Relaxed structures: F-43m ThNiSn(110) on P42/mnm ZnF2(100)

1 cell of ThNiSn(110) on 2 of ZnF2(100), with [1-10] along [010]; the film is strained by +1.2% and −4.2% in the plane and +0.7% along its normal. The learned potential PET-MAD placed the film on the substrate, for up to three pairs of terminations. DFT then relaxed up to 6 Å on each side of the interface, with the rest of the substrate held and the rest of the film rigid, and the same atoms of each slab alone.

The interface (32 F, 10 Ni, 10 Sn, 10 Th and 16 Zn atoms), relaxed in r2SCAN+rVV10:
78
Lattice="0 4.683 0 -6.264 0 0 0 0 56" pbc="T T F"
F -3.135 1.725 7.419
F -0.003 1.725 7.419
Zn -4.7 2.306 8.393
Zn -1.568 2.306 8.393
F -3.133 3.37 9.269
F -0.001 3.37 9.269
F -4.697 0.973 9.883
F -1.565 0.973 9.883
Zn -6.263 0.006 10.768
Zn -3.131 0.006 10.768
F -4.696 3.748 11.671
F -1.564 3.748 11.671
F -3.132 1.41 12.206
F 0 1.41 12.206
Zn -4.698 2.341 13.112
Zn -1.566 2.341 13.112
F -3.132 3.265 14.036
F 0 3.265 14.036
F -4.698 0.924 14.53
F -1.566 0.924 14.53
Zn -3.132 0 15.454
Zn 0 0 15.454
F -4.698 3.76 16.377
F -1.566 3.76 16.377
F -3.132 1.418 16.872
F 0 1.418 16.872
Zn -4.698 2.341 17.795
Zn -1.566 2.341 17.795
F -3.132 3.265 18.719
F 0 3.265 18.719
F -4.698 0.924 19.213
F -1.566 0.924 19.213
Zn -3.132 0 20.137
Zn 0 0 20.137
F -1.566 3.693 20.95
F -4.711 3.697 20.983
F -0.023 1.348 21.593
F -3.175 1.292 21.772
Zn -4.788 2.406 22.518
Zn -1.539 2.361 22.451
F -3.105 3.466 23.073
F -0.067 3.264 23.372
F -4.99 1.05 24.107
F -1.627 1.101 24.193
Zn -3.311 0.177 24.428
F -4.022 3.212 25.294
Zn -0.23 1.115 25.648
F -3.289 0.759 26.448
Sn -0.547 3.204 27.424
Th -3.634 3.065 27.458
Ni -5.415 0.777 27.768
Sn -3.73 0.763 29.88
Th -0.594 0.783 29.865
Ni -2.207 3.116 29.869
Ni -5.293 0.772 32.194
Th -3.73 3.115 32.195
Sn -0.597 3.115 32.194
Sn -3.729 0.774 34.522
Th -0.598 0.773 34.523
Ni -2.161 3.114 34.522
Ni -5.293 0.772 36.85
Th -3.73 3.115 36.851
Sn -0.597 3.115 36.85
Sn -3.729 0.774 39.178
Th -0.598 0.773 39.179
Ni -2.161 3.114 39.178
Ni -5.293 0.772 41.506
Th -3.73 3.115 41.507
Sn -0.597 3.115 41.506
Sn -3.729 0.774 43.834
Th -0.598 0.773 43.835
Ni -2.161 3.114 43.834
Sn -0.575 3.116 46.149
Ni -5.32 0.773 46.156
Th -3.709 3.114 46.177
Ni -2.219 3.114 48.294
Th -0.542 0.776 48.421
Sn -3.651 0.772 48.511

The strained slab of F-43m ThNiSn(110) alone (10 Ni, 10 Sn and 10 Th atoms), relaxed in r2SCAN+rVV10:
30
Lattice="0 4.683 0 -6.264 0 0 0 0 34.56" pbc="T T F"
Th -3.842 3.109 6.828
Sn -0.679 3.109 6.8
Ni -5.438 0.768 7.073
Sn -3.878 0.767 9.149
Th -0.757 0.767 9.121
Ni -2.426 3.109 9.09
Ni -5.492 0.766 11.461
Th -3.929 3.109 11.461
Sn -0.795 3.109 11.461
Sn -3.927 0.768 13.789
Th -0.797 0.767 13.789
Ni -2.36 3.108 13.789
Ni -5.492 0.766 16.117
Th -3.929 3.109 16.117
Sn -0.795 3.109 16.117
Sn -3.927 0.768 18.445
Th -0.797 0.767 18.445
Ni -2.36 3.108 18.445
Ni -5.492 0.766 20.773
Th -3.929 3.109 20.773
Sn -0.795 3.109 20.773
Sn -3.927 0.768 23.101
Th -0.797 0.767 23.101
Ni -2.36 3.108 23.101
Ni -5.519 0.767 25.423
Th -3.908 3.108 25.444
Sn -0.773 3.11 25.416
Ni -2.417 3.107 27.56
Th -0.741 0.77 27.688
Sn -3.85 0.766 27.778
